Relaxed surfaces of CuScO2 (R-3m)

Miller indices refer to the conventional cell with roughly a = 3.2 Å, c = 17.1 Å. A slab's termination, or an adsorbate's site, needn't be the most stable one. Unless it was free, the lattice is the bulk crystal's, which may come from another functional.

A (01-12) slab with H2O added as an adsorbate (6 Cu, 2 H, 13 O and 6 Sc atoms), relaxed in r2SCAN with the first 8 atoms held:
27
Lattice="-6.4314 0 0 -3.2157 -5.9729 0 0 0 21.3263" pbc="T T F"
O -6.433 -3.451 6.306
O -3.218 -3.449 6.308
Sc -8.042 -4.525 6.864
Sc -4.825 -4.524 6.862
Cu -6.431 -1.733 6.889
Cu -3.22 -1.732 6.896
O -6.434 -5.928 7.309
O -3.216 -5.929 7.305
O -8.042 -4.336 8.884
O -4.826 -4.316 8.886
Sc -6.44 -5.594 9.411
Sc -3.214 -5.595 9.411
Cu -1.62 -2.598 9.374
Cu -4.819 -2.588 9.459
O -1.612 -0.878 9.915
O -4.825 -0.846 9.99
O -6.376 -5.213 11.506
O -3.274 -5.221 11.502
Cu -6.321 -3.432 11.906
Cu -3.323 -3.438 11.897
Sc -1.611 -0.69 11.928
Sc -4.831 -0.578 12.068
O -6.421 -1.734 12.529
O -3.231 -1.734 12.509
H -7.339 -4.53 13.646
O -7.966 -5.214 13.951
H -8.782 -4.721 14.102

A (01-12) slab with H2O added as an adsorbate (6 Cu, 2 H, 13 O and 6 Sc atoms), relaxed in r2SCAN with the first 8 atoms held:
27
Lattice="-6.4314 0 0 -3.2157 -5.9729 0 0 0 21.3263" pbc="T T F"
O -6.433 -3.451 6.306
O -3.218 -3.449 6.308
Sc -8.042 -4.525 6.864
Sc -4.825 -4.524 6.862
Cu -6.431 -1.733 6.889
Cu -3.22 -1.732 6.896
O -6.434 -5.928 7.309
O -3.216 -5.929 7.305
O -8.043 -4.335 8.884
O -4.824 -4.313 8.887
Sc -6.438 -5.59 9.413
Sc -3.213 -5.596 9.411
Cu -1.619 -2.596 9.367
Cu -4.816 -2.585 9.464
O -1.611 -0.878 9.913
O -4.824 -0.842 9.998
O -6.373 -5.215 11.507
O -3.276 -5.215 11.503
Cu -6.32 -3.433 11.903
Cu -3.331 -3.432 11.897
Sc -1.609 -0.696 11.925
Sc -4.827 -0.571 12.078
O -6.419 -1.733 12.523
O -3.232 -1.733 12.521
H -8.793 -4.616 13.902
H -7.274 -4.628 13.908
O -8.039 -5.221 13.979

A (01-12) slab with NH3 added as an adsorbate (6 Cu, 3 H, 1 N, 12 O and 6 Sc atoms), relaxed in r2SCAN with the first 8 atoms held:
28
Lattice="-6.4314 0 0 -3.2157 -5.9729 0 0 0 21.3263" pbc="T T F"
O -6.433 -3.451 6.306
O -3.218 -3.449 6.308
Sc -8.042 -4.525 6.864
Sc -4.825 -4.524 6.862
Cu -6.431 -1.733 6.889
Cu -3.22 -1.732 6.896
O -6.434 -5.928 7.309
O -3.216 -5.929 7.305
O -8.042 -4.317 8.888
O -4.824 -4.334 8.883
Sc -6.425 -5.591 9.413
Sc -3.224 -5.592 9.413
Cu -4.823 -2.598 9.375
Cu -1.611 -2.587 9.453
O -4.825 -0.877 9.915
O -1.609 -0.847 9.984
O -6.482 -5.221 11.51
O -3.167 -5.221 11.51
Cu -6.515 -3.439 11.918
Cu -3.134 -3.44 11.92
Sc -4.824 -0.694 11.923
Sc -1.607 -0.59 12.069
O -6.436 -1.739 12.552
O -3.21 -1.737 12.551
N -4.843 -5.389 14.135
H -5.598 -4.708 14.083
H -3.99 -4.851 14.249
H -4.978 -5.957 14.963

A (01-12) slab with NH3 added as an adsorbate (6 Cu, 3 H, 1 N, 12 O and 6 Sc atoms), relaxed in r2SCAN with the first 8 atoms held:
28
Lattice="-6.4314 0 0 -3.2157 -5.9729 0 0 0 21.3263" pbc="T T F"
O -6.433 -3.451 6.306
O -3.218 -3.449 6.308
Sc -8.042 -4.525 6.864
Sc -4.825 -4.524 6.862
Cu -6.431 -1.733 6.889
Cu -3.22 -1.732 6.896
O -6.434 -5.928 7.309
O -3.216 -5.929 7.305
O -8.042 -4.317 8.889
O -4.824 -4.335 8.883
Sc -6.426 -5.591 9.413
Sc -3.225 -5.592 9.413
Cu -4.822 -2.599 9.377
Cu -1.612 -2.588 9.456
O -4.825 -0.877 9.915
O -1.61 -0.848 9.985
O -6.483 -5.22 11.508
O -3.17 -5.222 11.511
Cu -6.518 -3.437 11.913
Cu -3.142 -3.441 11.927
Sc -4.824 -0.692 11.921
Sc -1.607 -0.589 12.068
O -6.436 -1.738 12.554
O -3.213 -1.736 12.555
H -5.291 -4.502 13.983
N -4.843 -5.402 14.146
H -3.916 -5.209 14.504
H -5.363 -5.887 14.869

A (01-12) slab (6 Cu, 12 O and 6 Sc atoms), relaxed in r2SCAN with the first 8 atoms held:
24
Lattice="-6.4314 0 0 -3.2157 -5.9729 0 0 0 21.3263" pbc="T T F"
O -6.433 -3.451 6.306
O -3.218 -3.449 6.308
Sc -8.042 -4.525 6.864
Sc -4.825 -4.524 6.862
Cu -6.431 -1.733 6.889
Cu -3.22 -1.732 6.896
O -6.434 -5.928 7.309
O -3.216 -5.929 7.305
O -8.042 -4.328 8.885
O -4.824 -4.33 8.885
Sc -6.433 -5.581 9.415
Sc -3.218 -5.584 9.414
Cu -4.822 -2.596 9.412
Cu -1.613 -2.6 9.427
O -4.824 -0.864 9.943
O -1.61 -0.863 9.945
O -6.435 -5.234 11.522
O -3.215 -5.236 11.521
Cu -6.439 -3.458 11.935
Cu -3.211 -3.459 11.933
Sc -4.825 -0.661 11.965
Sc -1.609 -0.67 11.968
O -6.432 -1.741 12.522
O -3.219 -1.741 12.52
